Relaxed surfaces of W2SSe3 (Cmce)

Miller indices refer to the conventional cell with roughly a = 6.6 Å, b = 11.4 Å, c = 13.6 Å. A slab's termination, or an adsorbate's site, needn't be the most stable one. Unless it was free, the lattice is the bulk crystal's, which may come from another functional.

A (001) slab (4 S, 12 Se and 8 W atoms), relaxed in r2SCAN:
24
Lattice="6.5563 0 0 3.2782 5.6809 0 0 0 24.964" pbc="T T F"
Se 1.64 0.937 7.408
Se 4.916 0.937 7.408
Se 3.278 3.781 7.372
S 6.556 3.783 7.575
W 3.278 1.905 9.076
W 6.556 1.906 9.078
W 4.917 4.708 9.078
W 8.195 4.708 9.078
S 3.278 3.782 10.581
Se 1.637 0.938 10.746
Se 4.919 0.938 10.746
Se 6.556 3.78 10.783
Se 3.278 1.901 14.181
Se 4.915 4.743 14.217
Se 8.197 4.743 14.217
S 6.556 1.899 14.383
W 1.639 0.973 15.886
W 4.917 0.973 15.886
W 3.278 3.775 15.886
W 6.556 3.776 15.888
S 3.278 1.898 17.389
Se 6.556 1.899 17.591
Se 4.918 4.743 17.556
Se 8.194 4.743 17.556
